Relaxed surfaces of BaBeH2F2 (Pnma)

Miller indices refer to the conventional cell with roughly a = 8.8 Å, b = 5.2 Å, c = 7.0 Å. A slab's termination, or an adsorbate's site, needn't be the most stable one. Unless it was free, the lattice is the bulk crystal's, which may come from another functional.

A (001) slab (8 Ba, 8 Be, 16 F and 16 H atoms), relaxed in r2SCAN:
48
Lattice="5.2501 0 0 0 8.7042 0 0 0 29.2356" pbc="T T F"
H 1.313 6.999 7.987
H 1.313 0.788 8.471
F 0.038 3.664 8.935
F 2.587 3.664 8.935
Ba 3.938 5.881 8.926
Be 1.313 8.133 8.937
Be 1.313 3.816 9.808
F 0.059 7.931 9.899
F 2.566 7.931 9.899
Ba 3.938 1.613 9.99
H 1.313 5.188 10.373
H 1.313 2.743 10.809
H 3.938 5.918 11.462
H 3.938 3.476 11.947
Ba 1.313 7.108 12.257
F 2.702 0.724 12.371
F 5.173 0.724 12.371
Be 3.938 4.845 12.444
Be 3.938 0.503 13.312
F 2.698 5.067 13.374
F 5.177 5.067 13.374
Ba 1.313 2.748 13.487
H 3.938 7.828 13.785
H 3.938 1.562 14.308
H 1.313 7.142 14.927
H 1.313 0.876 15.45
Ba 3.938 5.956 15.749
F 0.073 3.637 15.861
F 2.552 3.637 15.861
Be 1.313 8.201 15.924
Be 1.313 3.859 16.791
F 0.077 7.98 16.865
F 2.548 7.98 16.865
Ba 3.938 1.596 16.979
H 1.313 5.228 17.288
H 1.313 2.786 17.774
H 3.938 5.961 18.426
H 3.938 3.516 18.863
Ba 1.313 7.091 19.246
F 2.684 0.773 19.337
F 5.191 0.773 19.337
Be 3.938 4.888 19.428
Be 3.938 0.572 20.299
Ba 1.313 2.823 20.309
F 2.663 5.04 20.301
F 5.212 5.04 20.301
H 3.938 7.916 20.764
H 3.938 1.705 21.249

A (210) slab (16 Ba, 16 Be, 32 F and 32 H atoms), relaxed in r2SCAN:
96
Lattice="6.9887 0 0 0 13.6388 0 0 0 28.9385" pbc="T T F"
H 5.833 1.002 7.892
H 4.65 7.821 7.892
F 4.619 3.214 8.372
F 5.864 10.034 8.372
Be 5.609 2.08 8.821
Be 4.874 8.899 8.821
F 2.463 0.182 8.908
F 1.032 7.001 8.908
H 3.023 5.43 9.118
Ba 5.619 5.604 9.119
H 0.472 12.249 9.118
Ba 4.864 12.423 9.119
H 6.787 2.792 9.377
H 3.696 9.611 9.377
Be 2.002 6.184 9.813
Be 1.493 13.004 9.813
Ba 2.425 2.694 9.862
Ba 1.069 9.514 9.862
F 4.839 1.378 10.053
F 5.644 8.198 10.053
F 1.074 5.09 10.486
F 2.421 11.909 10.486
H 0.979 0.269 10.896
H 2.515 7.088 10.896
H 4.288 4.028 11.276
H 6.195 10.847 11.276
F 5.663 5.991 11.743
F 4.82 12.811 11.743
F 1.273 3.006 12.277
F 2.221 9.825 12.277
Ba 5.932 1.504 12.421
Be 4.742 4.873 12.366
Ba 4.551 8.324 12.421
Be 5.741 11.692 12.366
H 3.246 1.569 12.466
H 0.249 8.388 12.466
Ba 1.076 5.572 13.148
Ba 2.418 12.392 13.148
H 3.746 5.539 13.183
H 6.737 12.358 13.183
Be 2.22 2.22 13.262
F 5.697 4.055 13.301
Be 1.274 9.039 13.262
F 4.786 10.874 13.301
F 1.287 1.104 13.863
F 2.207 7.923 13.863
H 2.63 3.109 14.332
H 0.865 9.928 14.332
H 6.124 6.737 14.607
H 4.359 13.556 14.607
F 5.701 1.923 15.075
F 4.782 8.742 15.075
F 2.202 5.791 15.637
F 1.292 12.611 15.637
Be 4.769 0.807 15.676
Be 5.714 7.626 15.676
H 0.251 4.307 15.755
Ba 4.57 4.273 15.791
H 3.243 11.126 15.755
Ba 5.913 11.093 15.791
Ba 1.056 1.522 16.517
H 3.743 1.458 16.473
Ba 2.438 8.341 16.517
H 6.74 8.277 16.473
Be 1.248 4.973 16.573
Be 2.247 11.793 16.573
F 5.716 0.021 16.661
F 4.767 6.84 16.661
F 2.168 3.854 17.196
F 1.326 10.674 17.196
H 0.794 5.818 17.662
H 2.701 12.637 17.662
H 6.01 2.757 18.043
H 4.473 9.577 18.043
F 4.568 4.756 18.453
F 5.915 11.575 18.453
F 2.15 1.648 18.885
F 1.345 8.467 18.885
Ba 4.563 0.332 19.076
Be 5.496 3.661 19.126
Ba 5.92 7.151 19.076
Be 4.987 10.481 19.126
H 0.202 0.234 19.561
H 3.293 7.054 19.561
Ba 2.125 4.242 19.819
H 6.517 4.416 19.821
Ba 1.369 11.061 19.819
H 3.966 11.235 19.821
F 4.526 2.845 20.03
F 5.957 9.664 20.03
Be 1.38 0.947 20.117
Be 2.114 7.766 20.117
F 1.125 6.632 20.567
F 2.37 13.451 20.567
H 1.156 2.024 21.046
H 2.338 8.844 21.046

A (211) slab (16 Ba, 16 Be, 32 F and 32 H atoms), relaxed in r2SCAN:
96
Lattice="8.741 0 0 -2.4343 12.0931 0 0 0 28.2307" pbc="T T F"
H 4.338 11.441 7.857
F 2.552 6.892 8.316
F 0.379 0.073 8.573
H 5.988 5.794 8.66
Be 7.57 0.017 8.867
F 3.695 1.614 9.147
Ba 3.218 9.232 9.051
H 3.303 4.56 9.16
H 1.308 11.131 9.161
H 7.227 1.413 9.313
Be 2.492 5.775 9.373
Ba 1.195 2.499 9.55
F 1.05 5.165 9.54
F -0.999 7.412 9.603
Be 6.307 6.78 9.65
H 5.424 8.013 9.804
Ba -1.172 9.998 9.906
Be 3.743 0.288 9.968
Ba 5.419 3.473 10.112
F 5.057 11.066 10.111
F 2.324 0.255 10.709
H 2.801 6.479 10.687
H 1.078 9.001 10.912
H 4.778 0.399 10.987
F 6.241 5.997 11.044
F -0.659 3.706 11.09
H 2.683 2.975 11.628
F 3.36 9.39 11.659
Ba 0.151 6.251 11.771
H 0.163 1.632 12.106
Be 1.851 9.261 12.124
F -1.849 10.842 12.28
Be 8.058 2.797 12.366
H -1.427 8.444 12.374
F 6.567 2.315 12.481
F 4.516 4.335 12.519
Ba 4.296 11.726 12.59
Be 3.039 3.848 12.729
Ba 4.461 7.037 12.714
H 1.497 10.422 12.92
H 2.191 4.987 13.025
F 1.834 7.996 13.028
Be -1.811 9.565 13.221
Ba 2.314 0.458 13.372
H -0.361 3.572 13.555
F 5.451 9.403 13.692
H 6.559 5.97 13.891
F 3.087 2.964 14.037
F 4.935 0.824 14.194
H -0.971 9.911 14.34
F 0.136 6.478 14.539
H 8.383 0.216 14.676
Ba 5.708 3.33 14.859
Be 7.399 6.316 15.01
F 3.754 7.885 15.203
H 3.396 10.894 15.206
H 4.091 5.46 15.31
Ba 1.127 8.844 15.516
Be 2.549 12.033 15.502
Ba 1.292 4.155 15.641
F 1.454 1.473 15.75
F 1.072 11.546 15.712
Be -0.036 0.991 15.865
H 7.015 7.437 15.857
F 7.437 5.039 15.951
H 7.858 2.157 16.124
Be 3.736 6.62 16.107
Ba 5.436 9.631 16.46
H 5.339 0.813 16.603
F 2.228 6.491 16.572
F 8.681 0.082 17.14
H 3.244 3.389 17.244
F -0.653 9.884 17.187
H 4.51 6.88 17.319
F 5.698 3.533 17.521
H 2.787 9.402 17.544
Ba 2.603 0.315 18.119
F 0.531 4.815 18.12
Be 4.279 3.5 18.262
Ba 6.759 5.884 18.324
H 0.164 7.869 18.427
F 6.587 8.47 18.628
Be -0.72 9.102 18.58
Ba 6.827 1.289 18.681
F 4.538 10.716 18.691
H 0.794 2.375 18.918
Be 3.095 10.106 18.857
F 4.327 2.174 19.084
H 4.279 4.75 19.069
H 2.284 11.321 19.071
Ba 2.369 6.65 19.18
Be 0.452 3.771 19.363
H -0.401 10.087 19.571
F 7.643 3.715 19.658
F 3.036 8.989 19.915
H 1.25 4.44 20.373

A (111) slab (12 Ba, 12 Be, 24 F and 24 H atoms), relaxed in r2SCAN with the first 28 atoms held:
72
Lattice="8.741 0 0 3.1533 9.6635 0 0 0 27.0698" pbc="T T F"
H 7.81 5.935 11.5
Be 8.631 4.738 11.608
Be 4.978 3.649 11.681
H 5.8 2.452 11.789
F 3.487 3.243 11.966
H 3.439 7.143 12.082
H 5.314 4.793 12.513
F 5.752 7.774 12.591
Ba 3.57 0.644 12.703
F 9.349 9.316 12.69
F 8.631 4.281 13.112
Be 4.261 7.803 13.086
Ba 7.941 1.655 13.19
H 3.925 9.166 13.463
H 9.685 7.061 13.607
Ba 2.516 4.908 13.88
F 1.825 2.283 13.958
Be 9.349 8.424 13.984
Ba 6.886 5.92 14.367
F 4.261 6.911 14.38
F 7.857 8.454 14.478
H 5.142 1.771 14.557
H 10.17 9.085 14.988
F 6.969 3.32 15.104
H 4.656 4.111 15.281
Be 5.478 2.915 15.389
Be 1.825 1.825 15.462
H 2.647 0.629 15.57
H 9.015 4.231 7.948
F 6.715 4.958 8.238
Be 8.164 5.279 8.305
H 6.559 8.868 8.331
F 9.018 9.545 8.749
H 8.513 6.516 8.81
F 0.542 1.566 8.907
Ba 6.685 2.332 9.095
Be 7.49 9.57 9.16
F 3.1 6.054 9.349
H 4.079 1.408 9.376
Ba 2.32 3.528 9.52
H 3.998 8.9 9.91
Ba 5.559 6.847 10.004
Be 0.618 0.632 10.149
F 4.997 4.072 10.165
Ba 10.134 7.733 10.522
F 7.464 8.853 10.579
F 7.866 0.682 10.74
H 8.321 3.625 10.721
H 1.48 1.306 11.142
F 10.128 5.135 11.356
F 9.07 1.428 15.714
H 8.977 5.258 15.928
H 2.135 2.939 16.348
F 2.59 5.882 16.33
F 6.145 7.374 16.491
Ba 3.475 8.494 16.547
F 5.459 2.492 16.905
Be 9.838 5.932 16.92
Ba 8.051 9.38 17.066
H 9.611 7.327 17.16
Ba 8.136 3.036 17.55
F 7.356 0.509 17.721
H 6.377 5.156 17.694
Be 6.12 6.658 17.91
Ba 3.772 4.232 17.974
F 9.914 4.998 18.162
H 1.944 0.047 18.26
F 4.591 6.682 18.32
H 7.05 7.36 18.738
Be 2.292 1.284 18.765
F 3.741 1.606 18.832
H 1.441 2.333 19.122
